Relaxed point defects in PbBiCuO2S (P4/nmm)

Each is one defect in a periodic cell, named by the atoms that it adds and removes. Nearby atoms may have rearranged, and its site needn't be the most stable one. Unless it was free, the lattice is the bulk crystal's, which may come from another functional.

Pb in place of one Bi atom (Bi15Cu16O32Pb17S16, charge -1), loosely relaxed in r2SCAN+rVV10:
96
Lattice="7.7775 7.7775 0 -7.7775 7.7775 0 0 0 13.6116" pbc="T T T"
Pb -0.974 2.923 1.317
Pb 2.924 2.926 1.316
Pb -4.853 6.797 1.318
Pb 6.802 6.801 1.33
Pb -0.979 6.799 1.361
Pb 2.921 6.797 1.368
Pb -0.979 10.695 1.364
Pb 2.923 10.7 1.362
O 0.974 3.003 2.46
O -4.775 8.75 2.464
O 6.721 8.752 2.464
O 0.975 14.493 2.458
O -2.919 2.935 2.573
O -4.839 4.855 2.581
O -0.989 4.865 2.581
O 2.935 4.864 2.581
O -2.913 6.787 2.574
O 0.97 6.799 2.564
O 4.857 6.786 2.574
O -0.978 8.747 2.574
O 2.927 8.75 2.572
O -2.914 10.709 2.574
O 0.972 10.7 2.562
O -0.991 12.63 2.581
Bi 0.973 4.821 3.8
Bi -2.917 4.863 3.849
Bi 4.856 4.86 3.846
Bi -2.956 8.748 3.802
Bi 4.902 8.748 3.801
Bi 0.972 8.751 3.838
Bi 0.972 12.678 3.798
Pb 0.967 0.969 3.907
S -1 2.938 5.448
S -4.833 6.772 5.446
S -0.963 6.812 5.422
S 2.906 6.813 5.422
S -4.83 10.72 5.446
S -0.964 10.682 5.421
S 2.908 10.682 5.421
S -1.003 14.55 5.443
Cu 0.98 2.909 6.778
Cu -0.975 4.877 6.822
Cu 2.917 4.883 6.827
Cu -2.892 6.799 6.806
Cu 0.974 6.802 6.795
Cu 4.84 6.799 6.807
Cu -4.854 8.744 6.802
Cu -0.974 8.747 6.816
Cu 2.914 8.747 6.815
Cu 6.798 8.738 6.816
Cu -2.892 10.694 6.807
Cu 0.974 10.689 6.794
Cu 4.843 10.693 6.807
Cu -0.977 12.613 6.824
Cu 2.921 12.611 6.826
Cu 0.972 14.557 6.78
S -2.911 4.858 8.233
S 0.974 4.857 8.216
S -6.801 8.74 8.19
S -2.913 8.747 8.219
S 0.974 8.746 8.22
S 4.86 8.747 8.22
S -2.914 12.636 8.233
S 0.974 12.63 8.22
Bi -0.97 2.917 9.764
Bi 2.918 2.916 9.767
Bi -4.859 6.803 9.765
Bi -0.97 6.805 9.767
Bi 2.917 6.806 9.771
Bi -0.971 10.693 9.771
Bi 2.917 10.693 9.768
Bi -0.972 14.58 9.77
O -0.97 0.974 11.04
O -2.916 2.919 11.031
O 0.971 2.916 11.032
O -4.858 4.86 11.04
O -0.973 4.86 11.04
O 2.909 4.859 11.039
O -6.805 6.807 11.033
O -2.917 6.803 11.031
O 0.971 6.806 11.038
O 4.86 6.809 11.032
O -4.862 8.748 11.039
O -0.97 8.747 11.045
O 2.915 8.751 11.045
O -2.918 10.687 11.031
O 0.973 10.692 11.037
O -0.967 12.637 11.043
Pb 0.973 0.973 12.25
Pb 4.858 4.859 12.237
Pb -2.916 4.861 12.264
Pb 0.968 4.856 12.259
Pb -2.921 8.746 12.255
Pb 0.971 8.749 12.26
Pb 4.865 8.752 12.252
Pb 0.976 12.643 12.253

Bi in place of one Pb atom (Bi33Cu32O64Pb31S32, charge +1), relaxed in r2SCAN+rVV10:
192
Lattice="-15.555 0 0 0 -15.555 0 -7.7775 -7.7775 13.6116" pbc="T T T"
Pb -12.631 -12.631 1.353
Pb -8.742 -12.632 1.359
Pb -4.86 -12.632 1.359
Pb -0.971 -12.631 1.353
Pb -12.631 -8.742 1.359
Pb -8.738 -8.738 1.376
Pb -4.862 -8.738 1.376
Pb -0.969 -8.742 1.358
Pb -12.632 -4.859 1.358
Pb -8.739 -4.861 1.376
Pb -4.862 -4.862 1.375
Pb -0.97 -4.859 1.358
Pb -12.632 -0.97 1.352
Pb -8.742 -0.969 1.358
Pb -4.86 -0.969 1.359
Pb -0.971 -0.97 1.352
O -14.578 -16.524 2.57
O -10.685 -16.524 2.576
O -6.801 -16.524 2.584
O -2.917 -16.524 2.576
O -16.525 -14.578 2.571
O -12.631 -14.578 2.572
O -8.742 -14.578 2.574
O -4.859 -14.578 2.574
O -14.578 -12.631 2.571
O -10.684 -12.629 2.577
O -6.8 -12.629 2.584
O -2.916 -12.629 2.576
O -16.525 -10.685 2.576
O -12.629 -10.685 2.577
O -8.74 -10.682 2.578
O -4.86 -10.682 2.578
O -14.577 -8.742 2.573
O -10.681 -8.739 2.578
O -6.8 -8.738 2.601
O -2.918 -8.739 2.577
O -16.525 -6.8 2.583
O -12.629 -6.8 2.583
O -8.738 -6.799 2.6
O -4.86 -6.8 2.6
O -14.577 -4.858 2.572
O -10.682 -4.859 2.577
O -6.799 -4.86 2.6
O -2.918 -4.859 2.577
O -16.525 -2.916 2.576
O -12.63 -2.916 2.576
O -8.74 -2.918 2.578
O -4.86 -2.919 2.577
Bi -14.576 -14.579 3.829
Bi -10.687 -14.579 3.834
Bi -6.799 -14.578 3.839
Bi -2.91 -14.578 3.834
Bi -14.576 -10.69 3.833
Bi -10.688 -10.691 3.841
Bi -2.908 -10.691 3.84
Bi -14.575 -6.801 3.838
Bi -14.576 -2.912 3.833
Bi -10.688 -2.91 3.84
Bi -2.908 -2.91 3.84
Bi -6.798 -10.691 3.85
Bi -10.688 -6.8 3.85
Bi -6.797 -6.8 3.871
Bi -2.908 -6.8 3.85
Bi -6.798 -2.91 3.851
S -16.522 -16.521 5.398
S -12.635 -16.522 5.398
S -8.749 -16.516 5.411
S -4.853 -16.516 5.408
S -16.522 -12.634 5.398
S -12.635 -12.635 5.398
S -8.748 -12.635 5.411
S -4.853 -12.635 5.408
S -16.516 -8.748 5.41
S -12.635 -8.748 5.409
S -8.747 -8.747 5.427
S -4.845 -8.746 5.425
S -16.516 -4.853 5.407
S -12.635 -4.853 5.407
S -8.746 -4.846 5.426
S -4.845 -4.846 5.426
Cu -16.54 -18.464 6.785
Cu -12.659 -18.464 6.785
Cu -8.763 -18.452 6.807
Cu -4.876 -18.452 6.806
Cu -18.469 -16.54 6.784
Cu -14.58 -16.539 6.791
Cu -10.695 -16.54 6.785
Cu -6.8 -16.542 6.791
Cu -16.538 -14.573 6.795
Cu -12.66 -14.573 6.793
Cu -8.768 -14.57 6.804
Cu -4.874 -14.569 6.803
Cu -18.469 -12.66 6.784
Cu -14.579 -12.662 6.791
Cu -10.693 -12.66 6.786
Cu -6.8 -12.655 6.791
Cu -16.541 -10.688 6.786
Cu -12.659 -10.687 6.787
Cu -8.762 -10.686 6.803
Cu -4.877 -10.686 6.8
Cu -18.456 -8.765 6.802
Cu -14.575 -8.77 6.799
Cu -10.693 -8.764 6.796
Cu -6.793 -8.762 6.807
Cu -16.541 -6.794 6.794
Cu -12.654 -6.794 6.794
Cu -8.759 -6.789 6.814
Cu -4.872 -6.789 6.814
Cu -18.455 -4.878 6.801
Cu -14.575 -4.876 6.797
Cu -10.692 -4.879 6.794
Cu -6.793 -4.876 6.808
S -18.467 -18.465 8.205
S -14.593 -18.467 8.203
S -10.718 -18.466 8.203
S -6.813 -18.47 8.207
S -18.469 -14.59 8.204
S -14.593 -14.591 8.193
S -10.717 -14.59 8.205
S -6.815 -14.589 8.201
S -18.469 -10.715 8.203
S -14.593 -10.714 8.204
S -10.717 -10.714 8.202
S -6.814 -10.707 8.205
S -18.471 -6.812 8.207
S -14.592 -6.813 8.2
S -10.71 -6.812 8.204
S -6.812 -6.811 8.211
Bi -16.574 -16.571 9.703
Bi -12.596 -16.572 9.701
Bi -16.574 -12.593 9.702
Bi -12.595 -12.591 9.7
Bi -20.42 -20.417 9.767
Bi -16.529 -20.434 9.758
Bi -12.641 -20.434 9.757
Bi -8.75 -20.417 9.766
Bi -20.437 -16.526 9.759
Bi -8.735 -16.527 9.758
Bi -20.438 -12.638 9.758
Bi -8.735 -12.638 9.757
Bi -20.421 -8.748 9.767
Bi -16.531 -8.732 9.758
Bi -12.641 -8.731 9.757
Bi -8.75 -8.748 9.765
O -18.467 -20.413 11.026
O -14.585 -20.425 11.024
O -10.702 -20.414 11.024
O -6.808 -20.414 11.026
O -20.414 -18.466 11.026
O -16.516 -18.466 11.005
O -12.651 -18.467 11.003
O -8.754 -18.467 11.025
O -18.466 -16.516 11.005
O -14.584 -16.495 11.021
O -10.704 -16.516 11.005
O -6.809 -16.527 11.028
O -20.426 -14.584 11.025
O -16.496 -14.583 11.021
O -12.67 -14.583 11.019
O -8.744 -14.584 11.024
O -14.584 -12.669 11.019
O -18.467 -12.65 11.004
O -10.703 -12.649 11.004
O -6.809 -12.639 11.028
O -20.415 -10.701 11.025
O -16.517 -10.703 11.005
O -12.65 -10.702 11.004
O -8.753 -10.701 11.024
O -18.468 -8.753 11.025
O -10.702 -8.752 11.023
O -6.808 -8.752 11.025
O -14.585 -8.742 11.023
O -20.415 -6.807 11.026
O -16.528 -6.808 11.028
O -12.64 -6.807 11.027
O -8.753 -6.807 11.025
Bi -14.581 -14.581 12.05
Pb -22.361 -22.36 12.249
Pb -10.694 -22.361 12.249
Pb -18.467 -18.467 12.235
Pb -14.582 -18.491 12.234
Pb -10.699 -18.468 12.234
Pb -18.491 -14.583 12.234
Pb -10.676 -14.583 12.234
Pb -18.468 -10.699 12.234
Pb -14.582 -10.675 12.234
Pb -10.698 -10.698 12.233
Pb -18.472 -22.361 12.25
Pb -14.583 -22.361 12.255
Pb -22.361 -18.472 12.25
Pb -22.362 -14.582 12.256
Pb -22.361 -10.694 12.25
